Relaxed structures: R-3m NiCl2(0001) on P63/mmc WSe2(0001)

1 cell of NiCl2(0001) on 1 of WSe2(0001), with [11-20] along [11-20]; the film is strained by −4.2% and −4.2% in the plane and +4.7% along its normal. The learned potential PET-MAD placed the film on the substrate, for up to three pairs of terminations. DFT then relaxed up to 6 Å on each side of the interface, with the rest of the substrate held and the rest of the film rigid, and the same atoms of each slab alone.

The interface (8 Cl, 4 Ni, 8 Se and 4 W atoms), relaxed in r2SCAN+rVV10:
24
Lattice="3.2993 0 0 -1.6497 2.8573 0 0 0 60.48" pbc="T T F"
Se 1.656 0.946 6.747
W 0.004 1.898 8.411
Se 1.653 0.945 10.071
Se 0 1.905 13.387
W 1.65 0.952 15.053
Se 0 1.905 16.719
Se 1.65 0.952 19.929
W 0 1.905 21.595
Se 1.65 0.952 23.261
Se 3.255 0.006 26.465
W -0.047 1.912 28.124
Se 3.252 0.006 29.788
Cl -0.167 1.923 33.077
Ni 3.132 0.019 34.457
Cl 1.483 0.971 35.838
Cl 3.132 0.019 39.042
Ni 1.483 0.971 40.422
Cl -0.167 1.923 41.803
Cl 1.483 0.971 45.007
Ni -0.167 1.923 46.387
Cl 3.132 0.019 47.768
Cl -0.167 1.923 50.972
Ni 3.132 0.019 52.352
Cl 1.483 0.971 53.733

The strained slab of R-3m NiCl2(0001) alone (8 Cl and 4 Ni atoms), relaxed in r2SCAN+rVV10:
12
Lattice="3.2993 0 0 -1.6497 2.8573 0 0 0 34.56" pbc="T T F"
Cl -0.167 1.923 6.952
Ni 3.132 0.019 8.332
Cl 1.483 0.971 9.713
Cl 3.132 0.019 12.917
Ni 1.483 0.971 14.297
Cl -0.167 1.923 15.678
Cl 1.483 0.971 18.882
Ni -0.167 1.923 20.262
Cl 3.132 0.019 21.643
Cl -0.167 1.923 24.847
Ni 3.132 0.019 26.228
Cl 1.483 0.971 27.608
